Relaxed structures from a DFT study of the surface groups on Si(111), with one F on each top Si atom

They can include metastable forms, forms that only their symmetry keeps from distorting, and reference structures, such as a clean host or a free molecule. Many lattices were held, and may come from another functional. Learned potentials proposed many of the starting structures, and made any amorphous part.

A slab (9 F, 9 H and 54 Si atoms), relaxed in r2SCAN+rVV10 with the first 27 atoms held:
72
Lattice="11.531 0 0 -5.7655 9.9861 0 0 0 20" pbc="T T F"
H 1.922 1.11 4.75
H 5.766 1.11 4.75
H 9.609 1.11 4.75
H 0 4.438 4.75
H 3.844 4.438 4.75
H 7.687 4.438 4.75
H -1.922 7.767 4.75
H 1.922 7.767 4.75
H 5.766 7.767 4.75
Si 1.922 1.11 6.245
Si 5.766 1.11 6.245
Si 9.609 1.11 6.245
Si 0 4.438 6.245
Si 3.844 4.438 6.245
Si 7.687 4.438 6.245
Si -1.922 7.767 6.245
Si 1.922 7.767 6.245
Si 5.766 7.767 6.245
Si 0 0 7.03
Si 3.844 0 7.03
Si 7.687 0 7.03
Si -1.922 3.329 7.03
Si 1.922 3.329 7.03
Si 5.766 3.329 7.03
Si -3.844 6.657 7.03
Si 0 6.657 7.03
Si 3.844 6.657 7.03
Si 0.001 -0.001 9.377
Si 3.845 0 9.377
Si 7.688 -0.001 9.377
Si -1.922 3.329 9.377
Si 1.922 3.328 9.377
Si 5.766 3.328 9.377
Si -3.843 6.656 9.377
Si 0 6.657 9.377
Si 3.844 6.657 9.377
Si 0.001 2.218 10.161
Si 3.844 2.218 10.161
Si 7.688 2.218 10.161
Si -1.92 5.547 10.161
Si 1.923 5.547 10.16
Si 5.767 5.547 10.161
Si -3.842 8.876 10.16
Si 0.001 8.876 10.161
Si 3.845 8.876 10.162
Si 0.001 2.219 12.514
Si 3.844 2.218 12.514
Si 7.688 2.218 12.514
Si -1.921 5.547 12.515
Si 1.923 5.547 12.513
Si 5.766 5.547 12.514
Si -3.843 8.876 12.513
Si 0.001 8.876 12.515
Si 3.845 8.876 12.515
Si 1.923 1.108 13.269
Si 5.767 1.109 13.269
Si 9.611 1.109 13.27
Si 0.002 4.437 13.269
Si 3.845 4.437 13.269
Si 7.689 4.437 13.269
Si -1.921 7.766 13.27
Si 1.923 7.766 13.27
Si 5.767 7.766 13.269
F 1.924 1.107 14.874
F 5.767 1.109 14.874
F 9.611 1.11 14.874
F 0.003 4.437 14.874
F 3.845 4.437 14.874
F 7.69 4.437 14.874
F -1.921 7.767 14.874
F 1.923 7.764 14.874
F 5.77 7.766 14.874

A slab (9 F, 9 H and 54 Si atoms), relaxed in rev-vdW-DF2 with the first 27 atoms held:
72
Lattice="11.531 0 0 -5.7655 9.9861 0 0 0 20" pbc="T T F"
H 1.922 1.11 4.75
H 5.766 1.11 4.75
H 9.609 1.11 4.75
H 0 4.438 4.75
H 3.844 4.438 4.75
H 7.687 4.438 4.75
H -1.922 7.767 4.75
H 1.922 7.767 4.75
H 5.766 7.767 4.75
Si 1.922 1.11 6.245
Si 5.766 1.11 6.245
Si 9.609 1.11 6.245
Si 0 4.438 6.245
Si 3.844 4.438 6.245
Si 7.687 4.438 6.245
Si -1.922 7.767 6.245
Si 1.922 7.767 6.245
Si 5.766 7.767 6.245
Si 0 0 7.03
Si 3.844 0 7.03
Si 7.687 0 7.03
Si -1.922 3.329 7.03
Si 1.922 3.329 7.03
Si 5.766 3.329 7.03
Si -3.844 6.657 7.03
Si 0 6.657 7.03
Si 3.844 6.657 7.03
Si 0.001 -0.001 9.386
Si 3.845 0 9.385
Si 7.688 0 9.385
Si -1.921 3.329 9.385
Si 1.923 3.328 9.385
Si 5.766 3.328 9.386
Si -3.843 6.656 9.385
Si 0.001 6.657 9.385
Si 3.844 6.657 9.385
Si 0.001 2.218 10.179
Si 3.845 2.218 10.179
Si 7.689 2.218 10.179
Si -1.92 5.547 10.18
Si 1.923 5.547 10.179
Si 5.767 5.547 10.179
Si -3.842 8.876 10.178
Si 0.001 8.876 10.18
Si 3.845 8.876 10.18
Si 0.001 2.218 12.541
Si 3.844 2.218 12.542
Si 7.688 2.218 12.542
Si -1.921 5.547 12.542
Si 1.923 5.547 12.541
Si 5.766 5.547 12.542
Si -3.843 8.876 12.541
Si 0.001 8.876 12.542
Si 3.845 8.876 12.542
Si 1.923 1.108 13.303
Si 5.767 1.109 13.304
Si 9.611 1.109 13.304
Si 0.002 4.437 13.303
Si 3.845 4.437 13.304
Si 7.689 4.437 13.304
Si -1.92 7.766 13.303
Si 1.924 7.766 13.304
Si 5.768 7.766 13.304
F 1.923 1.107 14.926
F 5.768 1.109 14.927
F 9.612 1.109 14.927
F 0.004 4.435 14.926
F 3.845 4.437 14.927
F 7.69 4.436 14.927
F -1.92 7.766 14.927
F 1.924 7.764 14.927
F 5.77 7.766 14.927

A slab (9 F, 9 H and 54 Si atoms), relaxed in PBEsol with the first 27 atoms held:
72
Lattice="11.531 0 0 -5.7655 9.9861 0 0 0 20" pbc="T T F"
H 1.922 1.11 4.75
H 5.766 1.11 4.75
H 9.609 1.11 4.75
H 0 4.438 4.75
H 3.844 4.438 4.75
H 7.687 4.438 4.75
H -1.922 7.767 4.75
H 1.922 7.767 4.75
H 5.766 7.767 4.75
Si 1.922 1.11 6.245
Si 5.766 1.11 6.245
Si 9.609 1.11 6.245
Si 0 4.438 6.245
Si 3.844 4.438 6.245
Si 7.687 4.438 6.245
Si -1.922 7.767 6.245
Si 1.922 7.767 6.245
Si 5.766 7.767 6.245
Si 0 0 7.03
Si 3.844 0 7.03
Si 7.687 0 7.03
Si -1.922 3.329 7.03
Si 1.922 3.329 7.03
Si 5.766 3.329 7.03
Si -3.844 6.657 7.03
Si 0 6.657 7.03
Si 3.844 6.657 7.03
Si 0.001 -0.001 9.377
Si 3.845 0 9.377
Si 7.688 0 9.377
Si -1.922 3.329 9.377
Si 1.922 3.329 9.377
Si 5.766 3.328 9.377
Si -3.843 6.657 9.377
Si 0 6.657 9.377
Si 3.844 6.657 9.377
Si 0.001 2.218 10.161
Si 3.845 2.219 10.161
Si 7.689 2.218 10.161
Si -1.921 5.547 10.162
Si 1.923 5.547 10.161
Si 5.767 5.547 10.162
Si -3.842 8.876 10.161
Si 0.001 8.876 10.162
Si 3.845 8.876 10.162
Si 0.001 2.218 12.515
Si 3.844 2.218 12.516
Si 7.689 2.218 12.515
Si -1.921 5.547 12.516
Si 1.923 5.547 12.515
Si 5.766 5.547 12.516
Si -3.843 8.876 12.515
Si 0.001 8.876 12.516
Si 3.845 8.876 12.516
Si 1.923 1.108 13.272
Si 5.767 1.109 13.271
Si 9.611 1.109 13.272
Si 0.002 4.437 13.272
Si 3.845 4.437 13.271
Si 7.689 4.437 13.272
Si -1.921 7.766 13.272
Si 1.923 7.766 13.272
Si 5.767 7.767 13.272
F 1.923 1.107 14.887
F 5.767 1.109 14.886
F 9.612 1.109 14.887
F 0.003 4.436 14.886
F 3.846 4.437 14.886
F 7.69 4.436 14.886
F -1.92 7.766 14.886
F 1.924 7.765 14.887
F 5.769 7.766 14.887
